Relaxed structures from a DFT study of the ligand transfer O* + NbF5 → O-NbF4* + F*, which hands F to a top Mo atom (originally bonded to 6 O) on bare α-MoO3(010)

They can include metastable forms and reference structures, such as a clean host or a free molecule. Learned potentials proposed many of the starting structures, and made any amorphous part.

A slab (F5Mo18NbO54), relaxed in r2SCAN+rVV10 with the first 27 atoms held:
78
Lattice="11.0355 0 0 0 11.7096 0 0 0 22.5" pbc="T T F"
O 2.753 3.767 6
O 6.432 3.767 6
O 10.111 3.767 6
O 2.753 7.671 6
O 6.432 7.671 6
O 10.111 7.671 6
O 2.753 11.574 6
O 6.432 11.574 6
O 10.111 11.574 6
Mo 2.754 3.602 7.657
Mo 6.432 3.602 7.657
Mo 10.111 3.602 7.657
Mo 2.754 7.505 7.657
Mo 6.432 7.505 7.657
Mo 10.111 7.505 7.657
Mo 2.754 11.409 7.657
Mo 6.432 11.409 7.657
Mo 10.111 11.409 7.657
O 2.754 1.868 7.876
O 6.432 1.868 7.876
O 10.111 1.868 7.876
O 2.754 5.771 7.876
O 6.432 5.771 7.876
O 10.111 5.771 7.876
O 2.754 9.674 7.876
O 6.432 9.674 7.876
O 10.111 9.674 7.876
O 0.914 3.896 8.17
O 4.593 3.895 8.177
O 8.271 3.895 8.177
O 0.914 7.809 8.186
O 4.592 7.801 8.176
O 8.272 7.801 8.175
O 0.914 11.695 8.219
O 4.589 11.697 8.176
O 8.276 11.697 8.175
O 2.756 3.885 10.03
O 6.432 3.881 10.043
O 10.108 3.886 10.03
O 2.757 7.799 10.036
O 6.432 7.801 10.041
O 10.107 7.798 10.036
O 2.743 11.696 10.054
O 6.433 11.699 10.061
O 10.121 11.696 10.053
O 0.914 2.016 10.228
O 0.915 5.913 10.25
O 4.585 2.005 10.306
O 8.279 2.005 10.306
O 4.595 5.917 10.309
O 8.27 5.918 10.31
O 4.591 9.832 10.324
O 8.274 9.832 10.323
O 0.913 9.826 10.421
Mo 0.914 0.302 10.52
Mo 0.914 4.192 10.532
Mo 4.596 0.274 10.585
Mo 8.269 0.274 10.585
Mo 4.593 4.183 10.56
Mo 8.271 4.183 10.56
Mo 0.914 8.076 10.567
Mo 4.59 8.093 10.568
Mo 8.273 8.093 10.569
O 4.604 0.157 12.243
O 8.264 0.155 12.243
O 0.915 0.265 12.219
O 0.914 4.044 12.192
O 4.587 4.034 12.218
O 8.277 4.033 12.218
O 0.914 7.777 12.2
O 4.602 7.932 12.223
O 8.263 7.934 12.224
F 2.256 9.931 13.147
F 10.653 9.93 13.193
Nb 0.953 10.815 14.195
F 2.256 0.379 14.58
F 10.696 0.372 14.636
F 0.985 9.776 15.704

A slab (F5Mo18NbO54), relaxed in r2SCAN+rVV10 with the first 27 atoms held:
78
Lattice="11.0355 0 0 0 11.7096 0 0 0 22.5" pbc="T T F"
O 2.753 3.767 6
O 6.432 3.767 6
O 10.111 3.767 6
O 2.753 7.671 6
O 6.432 7.671 6
O 10.111 7.671 6
O 2.753 11.574 6
O 6.432 11.574 6
O 10.111 11.574 6
Mo 2.754 3.602 7.657
Mo 6.432 3.602 7.657
Mo 10.111 3.602 7.657
Mo 2.754 7.505 7.657
Mo 6.432 7.505 7.657
Mo 10.111 7.505 7.657
Mo 2.754 11.409 7.657
Mo 6.432 11.409 7.657
Mo 10.111 11.409 7.657
O 2.754 1.868 7.876
O 6.432 1.868 7.876
O 10.111 1.868 7.876
O 2.754 5.771 7.876
O 6.432 5.771 7.876
O 10.111 5.771 7.876
O 2.754 9.674 7.876
O 6.432 9.674 7.876
O 10.111 9.674 7.876
O 8.271 0.005 8.214
O 0.913 3.892 8.181
O 4.594 3.892 8.18
O 8.271 3.882 8.181
O 0.915 7.8 8.178
O 4.592 7.8 8.178
O 8.271 7.806 8.164
O 0.911 11.699 8.175
O 4.596 11.7 8.176
O 2.754 3.882 10.048
O 2.754 7.792 10.043
O 6.427 7.792 10.037
O 10.116 7.793 10.037
O 6.438 11.694 10.034
O 10.105 11.694 10.035
O 6.441 3.888 10.06
O 10.102 3.888 10.06
O 2.754 11.702 10.052
O 8.271 5.948 10.211
O 0.907 2.012 10.32
O 4.601 2.012 10.319
O 0.912 5.914 10.309
O 4.595 5.914 10.309
O 0.913 9.824 10.312
O 4.594 9.824 10.312
O 8.271 9.807 10.26
O 8.272 1.988 10.412
Mo 8.271 0.257 10.525
Mo 8.271 8.079 10.546
Mo 0.915 0.278 10.575
Mo 4.592 0.278 10.574
Mo 0.915 4.181 10.576
Mo 4.593 4.181 10.576
Mo 8.271 4.234 10.566
Mo 0.915 8.087 10.563
Mo 4.592 8.087 10.563
O 0.917 0.129 12.23
O 4.591 0.128 12.229
O 4.574 4.05 12.234
O 0.933 4.051 12.234
O 8.271 4.234 12.226
O 0.912 7.938 12.22
O 4.595 7.938 12.22
O 8.271 7.943 12.206
O 8.271 11.688 12.205
F 6.955 2.036 13.127
F 9.586 2.036 13.128
Nb 8.27 1.165 14.172
F 6.97 11.614 14.602
F 9.57 11.614 14.604
F 8.27 2.233 15.662

A slab (F5Mo18NbO54), relaxed in r2SCAN+rVV10 with the first 27 atoms held:
78
Lattice="11.0355 0 0 0 11.7096 0 0 0 22.5" pbc="T T F"
O 2.753 3.767 6
O 6.432 3.767 6
O 10.111 3.767 6
O 2.753 7.671 6
O 6.432 7.671 6
O 10.111 7.671 6
O 2.753 11.574 6
O 6.432 11.574 6
O 10.111 11.574 6
Mo 2.754 3.602 7.657
Mo 6.432 3.602 7.657
Mo 10.111 3.602 7.657
Mo 2.754 7.505 7.657
Mo 6.432 7.505 7.657
Mo 10.111 7.505 7.657
Mo 2.754 11.409 7.657
Mo 6.432 11.409 7.657
Mo 10.111 11.409 7.657
O 2.754 1.868 7.876
O 6.432 1.868 7.876
O 10.111 1.868 7.876
O 2.754 5.771 7.876
O 6.432 5.771 7.876
O 10.111 5.771 7.876
O 2.754 9.674 7.876
O 6.432 9.674 7.876
O 10.111 9.674 7.876
O 0.914 0.005 8.214
O 0.914 3.882 8.181
O 4.591 3.892 8.181
O 8.273 3.892 8.18
O 0.914 7.805 8.165
O 4.594 7.8 8.178
O 8.271 7.8 8.178
O 4.59 11.7 8.175
O 8.275 11.7 8.175
O 6.432 3.883 10.048
O 2.759 7.792 10.037
O 6.433 7.792 10.045
O 10.105 7.793 10.039
O 2.749 11.691 10.031
O 6.432 11.702 10.045
O 10.117 11.696 10.042
O 2.745 3.889 10.057
O 10.119 3.886 10.061
O 0.914 5.947 10.216
O 4.584 2.011 10.315
O 8.277 2.012 10.32
O 4.592 5.915 10.311
O 8.274 5.913 10.308
O 0.915 9.807 10.261
O 4.593 9.824 10.309
O 8.273 9.824 10.313
O 0.921 1.988 10.411
Mo 0.917 0.257 10.528
Mo 0.914 8.079 10.548
Mo 4.595 0.277 10.569
Mo 8.269 0.279 10.576
Mo 0.913 4.232 10.566
Mo 4.592 4.181 10.573
Mo 8.27 4.18 10.578
Mo 4.593 8.087 10.563
Mo 8.271 8.087 10.565
O 4.591 0.129 12.225
O 8.245 0.128 12.23
O 4.606 4.044 12.231
O 8.248 4.052 12.235
O 0.916 4.225 12.225
O 0.916 7.944 12.207
O 4.59 7.941 12.221
O 8.273 7.938 12.222
O 0.923 11.691 12.207
F 10.519 2.021 13.015
F 2.098 2.037 13.29
Nb 0.696 1.143 14.18
F 10.416 11.557 14.422
F 1.957 11.614 14.76
F 0.498 2.187 15.673

A slab (F5Mo18NbO54), relaxed in r2SCAN+rVV10 with the first 27 atoms held:
78
Lattice="11.0355 0 0 0 11.7096 0 0 0 22.5" pbc="T T F"
O 2.753 3.767 6
O 6.432 3.767 6
O 10.111 3.767 6
O 2.753 7.671 6
O 6.432 7.671 6
O 10.111 7.671 6
O 2.753 11.574 6
O 6.432 11.574 6
O 10.111 11.574 6
Mo 2.754 3.602 7.657
Mo 6.432 3.602 7.657
Mo 10.111 3.602 7.657
Mo 2.754 7.505 7.657
Mo 6.432 7.505 7.657
Mo 10.111 7.505 7.657
Mo 2.754 11.409 7.657
Mo 6.432 11.409 7.657
Mo 10.111 11.409 7.657
O 2.754 1.868 7.876
O 6.432 1.868 7.876
O 10.111 1.868 7.876
O 2.754 5.771 7.876
O 6.432 5.771 7.876
O 10.111 5.771 7.876
O 2.754 9.674 7.876
O 6.432 9.674 7.876
O 10.111 9.674 7.876
O 0.914 11.677 8.058
O 4.603 0.016 8.209
O 8.252 0.022 8.206
O 0.915 3.877 8.206
O 4.593 3.89 8.192
O 8.27 3.894 8.187
O 0.915 7.813 8.203
O 4.594 7.792 8.181
O 8.275 7.791 8.186
O 6.423 11.699 9.876
O 10.125 3.862 10.042
O 2.739 7.835 10.036
O 2.846 11.661 10.013
O 10.005 11.695 9.983
O 2.743 3.846 10.05
O 6.429 3.943 10.057
O 6.434 7.736 10.071
O 10.151 7.881 10.05
O 4.622 2.016 10.332
O 8.234 2.037 10.301
O 0.916 5.919 10.321
O 4.535 5.925 10.293
O 8.332 5.928 10.299
O 4.639 9.797 10.307
O 8.205 9.802 10.278
Mo 8.329 0.299 10.413
Mo 4.655 0.286 10.465
O 0.872 1.848 10.563
Mo 0.916 4.201 10.567
Mo 4.585 4.198 10.561
Mo 8.287 4.195 10.557
Mo 4.603 8.073 10.572
Mo 8.277 8.086 10.566
Mo 0.934 8.176 10.586
O 1.007 9.947 10.569
Mo 1.24 0.281 11.208
O 5.004 0.058 12.149
O 8.01 0.055 12.136
O 0.911 4.056 12.229
O 4.572 4.061 12.22
O 8.309 4.051 12.215
O 0.938 7.856 12.218
O 4.554 7.928 12.231
O 8.325 7.955 12.226
F 10.888 11.502 12.347
O 2.285 0.599 12.469
F 6.504 1.889 13.218
F 6.495 9.968 13.305
Nb 6.585 0.081 13.67
F 5.212 0.119 14.893
F 7.94 0.112 14.903

A slab (F5Mo18NbO54), relaxed in r2SCAN+rVV10 with the first 27 atoms held:
78
Lattice="11.0355 0 0 0 11.7096 0 0 0 22.5" pbc="T T F"
O 2.753 3.767 6
O 6.432 3.767 6
O 10.111 3.767 6
O 2.753 7.671 6
O 6.432 7.671 6
O 10.111 7.671 6
O 2.753 11.574 6
O 6.432 11.574 6
O 10.111 11.574 6
Mo 2.754 3.602 7.657
Mo 6.432 3.602 7.657
Mo 10.111 3.602 7.657
Mo 2.754 7.505 7.657
Mo 6.432 7.505 7.657
Mo 10.111 7.505 7.657
Mo 2.754 11.409 7.657
Mo 6.432 11.409 7.657
Mo 10.111 11.409 7.657
O 2.754 1.868 7.876
O 6.432 1.868 7.876
O 10.111 1.868 7.876
O 2.754 5.771 7.876
O 6.432 5.771 7.876
O 10.111 5.771 7.876
O 2.754 9.674 7.876
O 6.432 9.674 7.876
O 10.111 9.674 7.876
O 0.903 11.687 8.094
O 8.263 0.011 8.235
O 0.913 3.89 8.211
O 4.596 3.899 8.171
O 8.276 3.892 8.188
O 0.911 7.801 8.2
O 4.59 7.794 8.181
O 8.275 7.792 8.181
O 4.61 11.705 8.162
O 2.764 0.008 9.983
O 10.13 3.847 10.032
O 2.745 3.892 10.028
O 6.452 3.927 10.047
O 2.733 7.841 10.033
O 6.43 7.758 10.035
O 6.435 11.701 10
O 10.072 11.679 10.002
O 10.126 7.827 10.067
O 1.034 1.848 10.348
O 8.258 2.008 10.318
O 4.618 2.057 10.273
O 4.569 5.907 10.306
O 8.329 5.928 10.302
O 4.629 9.817 10.301
O 8.243 9.803 10.291
O 0.908 5.94 10.392
O 0.876 9.926 10.361
Mo 4.497 0.306 10.512
Mo 8.219 0.28 10.456
Mo 0.921 4.208 10.536
Mo 4.592 4.169 10.564
Mo 8.285 4.197 10.551
Mo 4.592 8.09 10.554
Mo 8.258 8.08 10.569
Mo 0.911 8.164 10.562
Mo 0.774 0.248 10.912
O 8.289 0.055 12.176
O 4.555 0.154 12.17
O 0.918 3.947 12.184
O 4.583 4.035 12.224
O 8.286 4.038 12.208
O 4.585 7.94 12.213
O 8.208 7.936 12.227
O 0.962 7.977 12.212
O 10.815 0.701 12.315
F 1.922 11.36 12.265
F 10.108 9.977 12.86
Nb 9.686 11.55 13.818
F 9.152 1.576 14.192
F 8.343 10.73 14.77
F 0.042 11.457 15.005

A slab (F5Mo18NbO54), relaxed in r2SCAN+rVV10 with the first 27 atoms held:
78
Lattice="11.0355 0 0 0 11.7096 0 0 0 22.5" pbc="T T F"
O 2.753 3.767 6
O 6.432 3.767 6
O 10.111 3.767 6
O 2.753 7.671 6
O 6.432 7.671 6
O 10.111 7.671 6
O 2.753 11.574 6
O 6.432 11.574 6
O 10.111 11.574 6
Mo 2.754 3.602 7.657
Mo 6.432 3.602 7.657
Mo 10.111 3.602 7.657
Mo 2.754 7.505 7.657
Mo 6.432 7.505 7.657
Mo 10.111 7.505 7.657
Mo 2.754 11.409 7.657
Mo 6.432 11.409 7.657
Mo 10.111 11.409 7.657
O 2.754 1.868 7.876
O 6.432 1.868 7.876
O 10.111 1.868 7.876
O 2.754 5.771 7.876
O 6.432 5.771 7.876
O 10.111 5.771 7.876
O 2.754 9.674 7.876
O 6.432 9.674 7.876
O 10.111 9.674 7.876
O 0.926 11.687 8.094
O 4.601 0.01 8.235
O 0.915 3.89 8.212
O 4.588 3.892 8.188
O 8.268 3.899 8.17
O 0.917 7.801 8.199
O 4.59 7.792 8.182
O 8.274 7.794 8.18
O 8.254 11.705 8.162
O 10.1 0.008 9.983
O 2.735 3.845 10.032
O 6.412 3.926 10.047
O 10.12 3.891 10.029
O 6.434 7.757 10.033
O 10.132 7.841 10.033
O 2.793 11.679 10.002
O 6.429 11.7 10
O 2.739 7.827 10.062
O 4.606 2.008 10.318
O 8.246 2.056 10.273
O 4.535 5.926 10.299
O 8.295 5.906 10.304
O 4.621 9.802 10.291
O 8.235 9.815 10.3
O 0.796 1.847 10.352
O 0.921 5.939 10.387
O 0.953 9.924 10.362
Mo 4.644 0.28 10.456
Mo 8.366 0.306 10.511
Mo 0.908 4.207 10.536
Mo 4.58 4.196 10.55
Mo 8.272 4.168 10.564
Mo 4.606 8.078 10.567
Mo 8.272 8.089 10.553
Mo 0.919 8.162 10.561
Mo 1.054 0.245 10.914
O 4.576 0.054 12.176
O 8.307 0.153 12.169
O 0.911 3.947 12.184
O 4.578 4.038 12.208
O 8.28 4.035 12.224
O 4.656 7.932 12.225
O 8.277 7.939 12.212
O 0.869 7.973 12.21
O 2.05 0.692 12.317
F 10.938 11.358 12.265
F 2.763 9.968 12.857
Nb 3.183 11.539 13.818
F 3.709 1.567 14.196
F 4.529 10.722 14.767
F 1.792 11.438 15.006
